Relaxed structures from a DFT study of an interstitial O2 molecule in amorphous In-Ga-Zn oxide (In:Ga:Zn = 5:1:3)

They can include metastable forms and reference structures, such as a clean host or a free molecule. Learned potentials proposed many of the starting structures, and made any amorphous part.

A periodic cell (Ga8In40O98Zn24, net moment 2 μB), relaxed in r2SCAN:
170
Lattice="12.9606 0 0 0 12.9606 0 0 0 12.9606" pbc="T T T"
O 10.463 2.255 0.095
O 2.078 4.806 0.426
In 2.257 6.968 0.399
Zn 7.997 11.75 0.399
In 6.586 4.056 0.521
In 11.504 0.405 0.556
Zn 11.192 3.97 0.71
O 4.537 10.338 0.651
O 6.681 7.695 0.835
O 8.932 9.924 0.812
O 0.519 0.918 0.873
Ga 3.654 3.563 0.876
O 4.763 5.094 0.898
O 10.516 5.811 1.041
O 6.468 12.761 1.224
O 5.319 2.491 1.349
Zn 0.963 11.843 1.286
O 9.808 12.343 1.293
O 2.859 12.612 1.518
O 11.664 9.021 1.561
Zn 3.035 9.538 1.709
O 0.68 6.773 1.793
Ga 10.421 10.527 1.872
O 12.484 3.589 2.046
Zn 11.708 7.055 1.991
O 3.51 7.558 2.048
Zn 1.856 1.365 2.227
Zn 5.42 11.314 2.23
In 1.127 4.749 2.312
O 7.31 4.921 2.314
In 5.435 6.463 2.307
In 7.844 8.79 2.359
O 2.741 3.131 2.481
Zn 9.206 5.516 2.465
O 1.487 10.426 2.59
Zn 9.402 0.666 2.671
O 11.948 11.332 2.725
In 6.021 1.219 2.843
O 11.251 1.242 2.974
O 8.011 1.784 3.323
O 4.019 10.206 3.346
O 6.8 10.422 3.333
O 8.86 7.166 3.437
O 9.492 9.894 3.385
Ga 11.652 2.944 3.538
In 12.826 9.431 3.484
O 10.225 4.172 3.737
O 6.25 7.76 3.698
In 2.816 11.91 3.686
Zn 7.415 3.666 3.814
O 4.932 12.743 3.777
O 1.239 0.464 3.854
In 2.664 7.188 3.925
O 11.708 7.512 3.936
O 4.411 5.698 4.122
O 1.631 5.395 4.179
In 3.937 3.687 4.258
In 11.72 12.547 4.328
O 5.749 2.719 4.403
O 9.589 12.6 4.481
In 5.302 9.371 4.706
O 1.142 8.28 4.833
In 10.054 8.429 4.833
In 8.263 11.007 4.782
O 12.885 2.909 4.918
Zn 8.378 1.021 5.17
In 7.517 6.845 5.177
O 11.56 9.985 5.253
Ga 1.019 1.445 5.42
O 2.479 2.891 5.437
O 7.745 4.741 5.392
O 10.489 2.094 5.545
O 3.802 8.082 5.523
O 8.02 9.013 5.541
Zn 12.656 7.094 5.622
In 9.929 4.801 5.674
O 3.08 12.283 5.714
O 7.25 12.54 5.886
In 5.12 12.554 5.934
In 1.102 4.457 5.955
O 12.59 0.104 6.098
O 9.531 6.816 6.239
O 12.124 5.338 6.31
In 4.426 6.185 6.375
O 5.482 10.462 6.502
O 8.244 2.231 6.564
O 4.596 4.13 6.635
O 10.997 1.994 6.657
O 1.188 10.476 6.728
In 6.402 3.118 6.773
O 2.315 6.239 6.828
O 6.25 7.028 6.83
In 2.096 8.566 6.814
Ga 12.408 9.967 6.879
O 5.111 1.358 7.128
O 1.713 1.375 7.182
Zn 3.454 2.46 7.157
Zn 7.212 9.609 7.226
O 12.849 8.185 7.363
O 8.756 10.753 7.477
In 1.889 12.234 7.468
O 9.894 4.351 7.711
Zn 7.998 12.501 7.803
Zn 11.629 12.908 7.893
O 11.537 10.942 8.146
O 1.083 4.119 8.151
In 11.943 4.521 8.329
In 9.524 6.511 8.377
In 9.136 2.443 8.469
O 9.71 0.376 8.59
O 3.132 8.971 8.552
O 3.64 12.096 8.568
O 10.327 8.4 8.745
Ga 9.943 10.18 8.727
In 4.708 10.345 8.702
O 7.009 2.872 8.842
In 2.291 5.768 8.881
O 6.438 9.2 8.921
O 11.877 2.553 8.982
In 6.258 7.165 8.959
O 6.466 12.285 8.985
O 0.395 12.915 8.981
In 1.069 2.041 9.079
O 4.391 6.235 9.085
In 4.872 0.697 9.212
O 3.35 2.198 9.242
O 7.828 5.865 9.313
O 11.225 6.027 9.583
In 12.307 8.037 9.55
O 1.24 7.216 9.876
O 9.386 2.958 10.499
In 7.381 4.067 10.493
O 0.4 9.844 10.496
O 9.834 10.661 10.487
Zn 9.823 12.593 10.49
In 2.365 8.879 10.582
O 2.689 4.888 10.739
Zn 3.817 3.238 10.783
In 0.122 11.913 10.806
Zn 6.821 11.927 10.836
O 4.078 10.155 10.876
In 11.473 2.555 11.046
Ga 4.419 5.977 10.984
O 0.725 2.52 11.108
O 5.37 4.408 11.207
O 6.087 7.243 11.152
O 5.117 0.073 11.347
O 11.479 0.386 11.283
O 1.978 12.551 11.53
Zn 1.051 4.367 11.747
O 9.076 7.633 11.713
O 11.975 7.771 11.654
O 8.341 12.896 11.715
In 10.661 6.232 11.806
O 3.628 7.418 11.84
Zn 8.897 9.569 11.772
O 11.982 4.517 11.903
O 7.036 10.339 11.901
Zn 8.802 1.782 12.092
O 7.061 2.517 12.171
In 5.395 9.029 12.163
Zn 1.727 1.335 12.326
O 7.997 5.129 12.302
Ga 7.528 6.892 12.28
In 3.681 11.794 12.34
O 3.368 2.372 12.472
In 12.73 9.327 12.697
Zn 5.747 1.183 12.795
O 1.824 9.016 12.895
O 12.535 11.4 12.887

A periodic cell (Ga8In40O98Zn24, net moment 2 μB), relaxed in HSE06:
170
Lattice="12.9606 0 0 0 12.9606 0 0 0 12.9606" pbc="T T T"
O 10.491 2.244 0.074
O 2.089 4.824 0.424
In 2.265 6.975 0.411
Zn 8.018 11.765 0.399
In 11.514 0.388 0.505
In 6.591 4.052 0.538
O 4.527 10.329 0.623
Zn 11.222 3.962 0.704
O 8.927 9.944 0.822
O 0.51 0.913 0.874
Ga 3.659 3.57 0.873
O 4.781 5.087 0.923
O 6.691 7.684 0.857
O 10.529 5.804 1.048
O 6.473 12.758 1.225
O 5.317 2.483 1.333
Zn 0.974 11.85 1.289
O 9.841 12.356 1.296
O 2.864 12.609 1.521
O 11.671 9.038 1.554
Zn 3.031 9.545 1.712
O 0.684 6.762 1.782
Ga 10.423 10.532 1.879
Zn 11.719 7.071 1.993
O 12.497 3.601 2.061
O 3.5 7.556 2.067
Zn 1.859 1.369 2.223
Zn 5.416 11.315 2.216
In 1.137 4.756 2.301
O 7.325 4.905 2.314
In 5.429 6.467 2.317
In 7.848 8.781 2.353
O 2.747 3.147 2.477
Zn 9.213 5.522 2.479
O 1.482 10.432 2.603
Zn 9.424 0.687 2.679
In 6.008 1.224 2.826
O 11.934 11.321 2.767
O 11.253 1.259 3.031
O 7.99 1.775 3.311
O 4.024 10.225 3.333
O 6.789 10.391 3.311
O 8.852 7.179 3.445
O 9.483 9.892 3.378
In 12.82 9.447 3.498
Ga 11.67 2.962 3.551
O 6.238 7.742 3.719
In 2.825 11.921 3.68
Zn 7.406 3.669 3.828
O 10.25 4.183 3.772
O 4.946 12.753 3.78
O 1.294 0.489 3.864
In 2.642 7.175 3.927
O 11.697 7.539 3.937
O 4.382 5.681 4.117
O 1.591 5.407 4.174
In 3.933 3.672 4.252
In 11.67 12.543 4.347
O 5.734 2.719 4.378
O 9.552 12.594 4.475
In 5.276 9.359 4.687
In 8.233 11.003 4.739
O 1.138 8.284 4.827
In 10.045 8.445 4.832
O 12.885 2.915 4.945
Zn 8.292 1.007 5.151
In 7.523 6.864 5.191
O 11.554 9.97 5.272
Ga 1.008 1.446 5.419
O 7.769 4.769 5.378
O 2.483 2.918 5.45
O 3.785 8.072 5.505
O 8.031 9.033 5.543
O 10.512 2.036 5.573
Zn 12.647 7.102 5.617
In 9.928 4.842 5.682
O 3.095 12.247 5.709
In 5.118 12.54 5.928
O 7.236 12.494 5.89
In 1.104 4.465 5.954
O 12.575 0.107 6.083
O 12.132 5.345 6.318
In 4.428 6.172 6.338
O 9.535 6.84 6.258
O 5.458 10.441 6.477
O 8.23 2.22 6.563
O 4.627 4.128 6.643
O 11.013 2.056 6.654
O 1.185 10.471 6.743
In 6.399 3.1 6.805
O 2.335 6.232 6.824
O 6.236 7.006 6.824
In 2.086 8.562 6.797
Ga 12.41 9.959 6.889
O 5.11 1.339 7.129
O 1.715 1.365 7.171
Zn 3.462 2.458 7.155
Zn 7.196 9.641 7.223
O 12.856 8.184 7.367
In 1.893 12.231 7.447
O 8.741 10.739 7.549
O 9.905 4.354 7.705
Zn 8.01 12.501 7.809
Zn 11.645 12.887 7.903
O 1.089 4.13 8.143
O 11.535 10.928 8.153
In 11.951 4.531 8.325
In 9.537 6.512 8.391
In 9.112 2.461 8.471
O 3.094 8.946 8.545
O 9.72 0.405 8.585
O 3.631 12.056 8.556
In 4.661 10.296 8.675
O 7.032 2.93 8.845
O 10.344 8.389 8.773
Ga 9.953 10.165 8.756
In 2.297 5.778 8.871
In 6.249 7.153 8.949
O 6.385 9.181 8.895
O 11.904 2.577 8.983
O 6.475 12.326 8.994
O 0.418 12.91 8.979
In 1.07 2.043 9.065
O 4.387 6.249 9.098
In 4.839 0.652 9.206
O 3.354 2.17 9.242
O 7.836 5.896 9.322
O 11.233 6.022 9.582
In 12.315 8.027 9.553
O 1.236 7.206 9.873
O 9.396 2.964 10.491
In 7.374 4.091 10.506
O 0.41 9.842 10.499
O 9.841 10.66 10.508
Zn 9.83 12.592 10.482
In 2.353 8.858 10.584
O 2.687 4.888 10.716
Zn 3.81 3.239 10.775
In 0.146 11.904 10.797
Zn 6.827 11.93 10.834
O 4.056 10.135 10.86
In 11.481 2.558 11.03
Ga 4.409 5.976 10.981
O 0.727 2.514 11.093
O 5.363 4.415 11.198
O 6.087 7.26 11.159
O 11.5 0.379 11.26
O 5.103 0.064 11.351
O 1.981 12.538 11.544
Zn 1.067 4.356 11.743
O 11.976 7.786 11.651
O 8.35 12.903 11.715
In 10.687 6.244 11.824
O 3.62 7.409 11.843
O 9.086 7.617 11.753
Zn 8.899 9.559 11.786
O 11.982 4.519 11.896
O 7.033 10.329 11.885
Zn 8.811 1.798 12.074
In 5.392 9.039 12.132
O 7.07 2.532 12.181
Zn 1.722 1.33 12.32
O 7.963 5.131 12.305
Ga 7.52 6.895 12.289
In 3.682 11.777 12.319
O 3.345 2.394 12.471
In 12.736 9.332 12.697
Zn 5.776 1.174 12.784
O 1.815 9.001 12.894
O 12.551 11.397 12.88

A periodic cell (Ga8In40O98Zn24, charge -1, net moment 1 μB), relaxed in r2SCAN:
170
Lattice="12.9606 0 0 0 12.9606 0 0 0 12.9606" pbc="T T T"
O 10.483 2.181 0.117
In 11.516 0.292 0.367
In 2.242 6.924 0.381
Zn 8.028 11.765 0.436
O 2.117 4.753 0.451
O 4.487 10.307 0.626
In 6.85 3.829 0.776
Zn 11.227 3.872 0.812
O 4.92 4.989 0.83
O 6.661 7.721 0.811
O 0.47 0.921 0.87
Ga 3.749 3.527 0.889
O 8.949 9.976 0.851
O 10.554 5.744 1.114
O 6.418 12.691 1.112
Zn 0.959 11.827 1.283
O 9.871 12.418 1.319
O 5.288 2.405 1.433
O 2.815 12.631 1.533
O 11.658 9.071 1.599
O 0.655 6.701 1.738
Zn 3.003 9.502 1.72
Ga 10.425 10.607 1.928
Zn 11.719 7.07 2.02
O 3.492 7.51 2.039
Zn 1.862 1.395 2.176
O 8.008 2.5 2.217
O 12.448 3.5 2.241
Zn 5.375 11.316 2.171
In 1.126 4.682 2.311
In 5.436 6.413 2.267
In 7.836 8.793 2.331
Zn 9.354 1.083 2.404
O 7.294 5.175 2.373
O 2.775 3.121 2.493
Zn 9.236 5.611 2.535
O 1.469 10.435 2.607
In 6.333 1.11 2.802
O 11.972 11.383 2.781
O 6.713 10.347 3.232
O 3.985 10.216 3.332
O 9.479 10.023 3.429
O 10.933 1.354 3.506
O 8.86 7.277 3.459
In 12.815 9.438 3.536
In 2.856 11.96 3.644
O 8.115 0.181 3.658
Zn 7.527 3.74 3.721
O 6.19 7.714 3.709
O 4.991 12.77 3.748
O 1.183 0.568 3.837
Ga 11.593 3.032 3.798
O 10.166 4.247 3.874
In 2.62 7.108 3.898
O 11.652 7.534 3.928
O 4.326 5.57 4.061
In 4.116 3.502 4.233
O 1.402 5.447 4.182
In 12.065 12.738 4.274
O 6.003 2.607 4.42
In 8.11 11.183 4.579
In 5.263 9.343 4.675
O 1.137 8.246 4.826
In 10.008 8.506 4.883
O 12.771 2.882 5.218
In 7.503 6.915 5.185
Zn 8.367 1.035 5.331
O 10.184 12.004 5.303
O 2.504 2.936 5.372
O 7.611 4.787 5.375
O 11.624 9.805 5.351
Ga 1.121 1.518 5.481
O 3.785 8.012 5.473
O 7.973 9.134 5.505
Zn 12.618 7.078 5.584
O 3.069 12.436 5.643
In 9.735 4.692 5.819
In 5.145 12.575 5.909
In 1.115 4.482 5.988
O 7.29 12.501 6.096
O 10.032 0.053 6.166
O 12.831 0.099 6.158
In 4.444 6.109 6.284
O 9.456 6.815 6.282
O 8.669 2.532 6.358
O 12.142 5.378 6.377
O 5.418 10.466 6.451
O 4.694 4.06 6.56
In 6.574 3.132 6.707
O 1.23 10.436 6.703
O 2.365 6.164 6.836
O 6.213 7.003 6.821
In 2.112 8.508 6.795
Ga 12.46 9.904 6.967
O 5.217 1.372 7.124
O 1.859 1.446 7.218
Zn 3.561 2.492 7.173
Zn 7.205 9.656 7.21
O 12.933 8.133 7.44
In 1.847 12.257 7.375
O 9.913 4.419 7.841
O 8.738 10.644 7.781
Zn 11.623 12.913 7.806
Zn 8.033 12.409 7.949
O 1.101 4.099 8.203
O 11.592 10.939 8.198
In 11.979 4.546 8.336
In 9.54 6.524 8.445
In 9.31 2.437 8.47
O 3.607 12.064 8.491
O 3.115 8.916 8.551
O 9.709 0.364 8.68
O 7.213 2.883 8.72
In 4.675 10.314 8.666
O 10.424 8.36 8.814
O 11.797 2.529 8.897
In 2.331 5.735 8.905
In 6.248 7.134 8.943
O 6.38 9.163 8.874
Ga 10.045 10.134 8.878
O 0.417 12.925 8.94
O 6.424 12.226 9.042
In 1.085 2.029 9.063
O 4.381 6.235 9.101
In 4.842 0.633 9.191
O 3.393 2.17 9.258
O 7.833 5.868 9.355
In 12.361 7.947 9.616
O 11.246 5.979 9.677
O 1.274 7.128 9.973
O 9.405 2.927 10.549
In 7.389 4.013 10.502
O 0.43 9.781 10.504
Zn 9.833 12.536 10.513
In 2.394 8.82 10.59
O 10.026 10.603 10.653
In 0.141 11.847 10.712
Zn 3.843 3.198 10.8
O 2.703 4.842 10.769
O 4.087 10.111 10.857
Zn 6.792 11.904 10.898
In 11.474 2.555 11.027
O 5.38 4.359 11.028
Ga 4.458 5.938 10.996
O 0.715 2.499 11.078
O 11.527 0.367 11.187
O 6.1 7.194 11.156
O 5.08 0.044 11.34
O 1.957 12.525 11.525
O 11.996 7.708 11.728
O 8.367 12.853 11.727
Zn 1.075 4.339 11.764
O 9.078 7.576 11.816
Zn 8.921 9.523 11.835
In 10.669 6.172 11.886
O 3.649 7.378 11.86
O 7.06 10.277 11.883
O 12.006 4.451 12
Zn 8.771 1.757 12.115
O 7.007 2.469 12.133
In 5.418 8.986 12.172
Zn 1.718 1.312 12.315
Ga 7.509 6.798 12.313
In 3.668 11.736 12.285
O 8.005 5.044 12.353
O 3.381 2.322 12.49
In 12.726 9.301 12.724
Zn 5.625 1.197 12.801
O 12.575 11.377 12.845
O 1.822 8.987 12.916

A periodic cell (Ga8In40O98Zn24, charge -1, net moment 1 μB), relaxed in HSE06:
170
Lattice="12.9606 0 0 0 12.9606 0 0 0 12.9606" pbc="T T T"
O 10.509 2.179 0.089
In 11.528 0.294 0.349
In 2.26 6.921 0.4
Zn 8.054 11.781 0.442
O 2.118 4.763 0.452
O 4.471 10.316 0.589
In 6.84 3.82 0.776
Zn 11.247 3.874 0.799
O 6.665 7.722 0.815
O 0.463 0.926 0.882
Ga 3.753 3.514 0.897
O 4.92 4.975 0.868
O 8.951 9.991 0.856
O 10.559 5.748 1.107
O 6.431 12.688 1.117
Zn 0.992 11.835 1.272
O 9.907 12.43 1.331
O 5.292 2.389 1.411
O 11.666 9.086 1.592
O 2.798 12.66 1.623
O 0.662 6.691 1.734
Zn 2.996 9.511 1.712
Ga 10.435 10.611 1.938
Zn 11.731 7.08 2.015
O 3.493 7.509 2.054
Zn 1.843 1.395 2.219
O 7.989 2.495 2.227
Zn 5.366 11.322 2.16
O 12.441 3.53 2.26
In 1.129 4.686 2.303
In 5.443 6.411 2.277
In 7.838 8.796 2.321
Zn 9.352 1.086 2.433
O 7.297 5.175 2.356
O 2.775 3.127 2.497
Zn 9.24 5.613 2.541
O 1.458 10.428 2.614
In 6.318 1.113 2.797
O 11.956 11.366 2.842
O 6.707 10.329 3.217
O 3.986 10.23 3.313
O 9.468 10.022 3.422
O 10.935 1.377 3.528
O 8.842 7.287 3.453
In 12.807 9.445 3.549
O 8.095 0.18 3.658
Zn 7.452 3.753 3.711
O 6.179 7.71 3.718
In 2.852 11.958 3.66
Ga 11.592 3.056 3.816
O 5.01 12.765 3.757
O 1.165 0.586 3.885
O 10.168 4.264 3.904
In 2.618 7.109 3.9
O 11.644 7.545 3.922
O 4.339 5.572 4.073
In 4.078 3.521 4.241
O 1.463 5.422 4.165
In 12.072 12.767 4.275
O 5.949 2.617 4.4
In 8.094 11.177 4.547
In 5.242 9.341 4.65
O 1.133 8.239 4.82
In 9.997 8.504 4.866
O 12.768 2.916 5.233
In 7.495 6.936 5.191
Zn 8.322 1.018 5.345
O 10.167 12.016 5.297
O 2.496 2.946 5.401
O 7.566 4.804 5.364
O 11.617 9.761 5.37
Ga 1.088 1.543 5.513
O 3.771 8.02 5.462
O 7.987 9.134 5.501
Zn 12.592 7.114 5.602
O 3.087 12.401 5.649
In 9.645 4.666 5.82
In 5.153 12.564 5.894
In 1.13 4.511 5.987
O 10.018 0.046 6.133
O 7.288 12.456 6.088
O 12.799 0.124 6.17
In 4.446 6.115 6.263
O 9.444 6.792 6.28
O 8.6 2.535 6.36
O 12.207 5.412 6.41
O 5.406 10.454 6.424
O 4.687 4.071 6.58
In 6.54 3.139 6.722
O 1.222 10.451 6.695
O 2.387 6.171 6.838
O 6.203 6.99 6.819
In 2.095 8.514 6.777
Ga 12.458 9.918 6.972
O 5.218 1.358 7.109
O 1.859 1.427 7.227
Zn 3.559 2.488 7.181
Zn 7.199 9.677 7.196
In 1.865 12.253 7.376
O 12.943 8.159 7.456
O 9.941 4.393 7.814
O 8.732 10.631 7.808
Zn 11.641 12.92 7.833
Zn 8.055 12.404 7.945
O 1.125 4.098 8.203
O 11.584 10.941 8.203
In 12.001 4.54 8.321
In 9.563 6.509 8.434
In 9.278 2.448 8.47
O 3.069 8.913 8.537
O 3.619 12.034 8.499
In 4.639 10.264 8.625
O 9.719 0.395 8.671
O 7.209 2.925 8.722
O 10.434 8.345 8.815
O 6.345 9.149 8.84
O 11.841 2.541 8.91
In 2.34 5.741 8.896
In 6.254 7.125 8.937
Ga 10.05 10.117 8.881
O 6.46 12.273 9.046
O 0.456 12.912 8.959
In 1.093 2.03 9.065
O 4.379 6.266 9.114
In 4.851 0.61 9.171
O 3.414 2.141 9.262
O 7.85 5.883 9.342
In 12.367 7.941 9.61
O 11.258 5.969 9.658
O 1.271 7.118 9.962
O 9.416 2.933 10.532
In 7.382 4.027 10.508
O 0.445 9.783 10.512
Zn 9.849 12.532 10.504
In 2.385 8.79 10.588
O 10.007 10.597 10.646
In 0.166 11.842 10.724
Zn 3.841 3.199 10.795
O 2.708 4.845 10.75
O 4.087 10.061 10.826
Zn 6.819 11.9 10.889
In 11.484 2.555 11.016
O 5.378 4.368 11.019
Ga 4.455 5.94 10.989
O 0.722 2.485 11.078
O 11.548 0.357 11.181
O 6.108 7.2 11.157
O 5.087 0.035 11.328
O 1.959 12.493 11.591
O 11.993 7.732 11.713
O 8.388 12.854 11.731
Zn 1.094 4.324 11.761
O 9.088 7.556 11.84
Zn 8.918 9.512 11.842
In 10.698 6.185 11.887
O 3.65 7.367 11.87
O 7.052 10.262 11.869
O 12.007 4.454 11.984
Zn 8.783 1.768 12.093
O 7.018 2.475 12.13
In 5.425 8.976 12.164
In 3.702 11.688 12.187
Zn 1.724 1.306 12.333
Ga 7.509 6.794 12.317
O 7.969 5.037 12.353
O 3.365 2.341 12.489
In 12.736 9.303 12.726
Zn 5.661 1.176 12.794
O 1.816 8.96 12.911
O 12.585 11.373 12.853

A periodic cell (Ga8In40O96Zn24), relaxed in r2SCAN:
168
Lattice="12.9606 0 0 0 12.9606 0 0 0 12.9606" pbc="T T T"
In 11.488 0.291 0.435
In 6.569 4.05 0.433
O 2.052 4.781 0.44
In 2.261 6.948 0.407
Zn 8.036 11.757 0.448
O 10.231 2.122 0.473
O 4.533 10.343 0.658
Zn 11.172 3.838 0.802
O 6.702 7.686 0.836
O 8.945 9.954 0.846
O 0.431 0.958 0.873
Ga 3.65 3.53 0.89
O 4.745 5.078 0.867
O 10.54 5.743 1.079
O 6.474 12.744 1.209
O 5.339 2.477 1.317
Zn 0.883 11.808 1.373
O 9.827 12.374 1.368
O 11.666 9.033 1.586
O 2.749 12.614 1.561
Zn 3.035 9.527 1.723
O 0.69 6.77 1.807
Ga 10.424 10.555 1.94
Zn 11.71 7.045 1.996
O 3.523 7.543 2.048
O 12.435 3.611 2.218
O 7.299 4.925 2.243
Zn 5.438 11.297 2.245
Zn 9.501 1.158 2.277
Zn 1.767 1.362 2.26
In 1.113 4.745 2.32
In 5.453 6.446 2.29
In 7.85 8.804 2.383
O 2.729 3.101 2.483
Zn 9.212 5.507 2.498
O 1.485 10.382 2.632
O 11.987 11.362 2.748
In 6.053 1.195 2.82
O 11.142 1.355 3.268
O 8.027 1.819 3.271
O 4.027 10.213 3.342
O 8.831 7.154 3.439
O 9.511 9.868 3.421
O 6.822 10.439 3.382
In 12.819 9.411 3.532
Zn 7.322 3.675 3.721
O 6.236 7.775 3.69
In 2.808 11.919 3.694
O 4.935 12.742 3.748
Ga 11.615 3.033 3.752
O 10.132 4.183 3.845
O 1.201 0.495 3.92
In 2.679 7.17 3.924
O 11.717 7.484 3.933
O 4.447 5.671 4.108
O 1.701 5.345 4.178
In 3.909 3.672 4.265
O 5.726 2.671 4.388
In 11.703 12.599 4.356
In 5.292 9.38 4.716
In 8.303 11.012 4.839
O 9.691 12.502 4.761
O 1.151 8.233 4.856
In 10.051 8.352 4.852
Zn 8.599 1.048 5.091
O 12.737 2.927 5.208
In 7.488 6.866 5.183
O 11.565 9.877 5.302
O 2.44 2.896 5.448
O 7.497 4.739 5.362
Ga 0.949 1.467 5.497
O 3.813 8.062 5.523
Zn 12.645 7.104 5.648
O 8.057 8.995 5.567
O 3.145 12.223 5.717
In 9.6 4.532 5.786
In 5.178 12.567 5.895
O 7.299 12.663 5.894
In 1.132 4.491 5.998
O 12.554 0.17 6.148
O 9.464 6.681 6.231
O 8.642 2.489 6.32
O 12.232 5.407 6.404
In 4.459 6.145 6.357
O 5.54 10.475 6.501
O 4.643 4.088 6.62
In 6.504 3.074 6.663
O 1.189 10.463 6.692
O 6.237 7.06 6.849
In 2.104 8.54 6.821
O 2.37 6.207 6.863
Ga 12.416 9.943 6.922
O 5.183 1.359 7.122
Zn 3.512 2.459 7.142
O 1.799 1.329 7.188
Zn 7.226 9.556 7.247
O 12.894 8.184 7.43
In 1.919 12.195 7.446
O 8.748 10.711 7.54
O 9.938 4.372 7.81
Zn 7.993 12.465 7.787
Zn 11.629 12.922 7.866
O 1.135 4.073 8.22
O 11.555 10.942 8.178
In 12.002 4.529 8.306
In 9.3 2.411 8.414
In 9.565 6.495 8.38
O 9.717 0.347 8.552
O 3.133 8.958 8.558
O 3.637 12.059 8.594
O 7.203 2.865 8.691
In 4.72 10.319 8.699
O 11.829 2.493 8.831
O 10.368 8.372 8.762
Ga 9.973 10.154 8.755
In 2.338 5.732 8.915
O 6.438 9.178 8.944
In 1.117 2.001 9.046
In 6.27 7.143 8.977
O 6.485 12.271 9.009
O 0.416 12.894 8.98
O 4.418 6.205 9.129
In 4.876 0.653 9.203
O 3.403 2.177 9.244
O 7.853 5.857 9.314
O 11.252 5.977 9.643
In 12.335 7.972 9.595
O 1.275 7.165 9.919
In 7.43 4.025 10.422
O 9.437 2.868 10.529
O 0.402 9.79 10.519
O 9.882 10.643 10.52
Zn 9.79 12.574 10.451
In 2.385 8.841 10.596
Zn 3.843 3.203 10.8
O 2.725 4.852 10.782
In 0.14 11.862 10.766
In 11.507 2.543 10.928
O 4.087 10.122 10.885
Zn 6.82 11.887 10.862
Ga 4.452 5.946 11.022
O 0.721 2.486 11.055
O 11.45 0.421 11.25
O 5.421 4.37 11.187
O 6.109 7.214 11.172
O 5.109 0.038 11.351
O 1.966 12.54 11.531
O 12.033 7.673 11.716
O 8.358 12.857 11.731
Zn 1.075 4.299 11.766
O 9.122 7.624 11.768
Zn 8.917 9.563 11.81
In 10.669 6.163 11.859
O 3.653 7.395 11.866
O 7.05 10.298 11.909
O 11.94 4.369 11.984
Zn 8.8 1.749 12.112
O 7.054 2.489 12.095
In 5.408 9.004 12.187
O 8.036 5.102 12.254
Ga 7.562 6.873 12.284
In 3.663 11.757 12.322
Zn 1.695 1.303 12.353
O 3.326 2.355 12.479
In 12.733 9.287 12.721
Zn 5.763 1.153 12.779
O 1.835 9.003 12.907
O 12.542 11.38 12.853
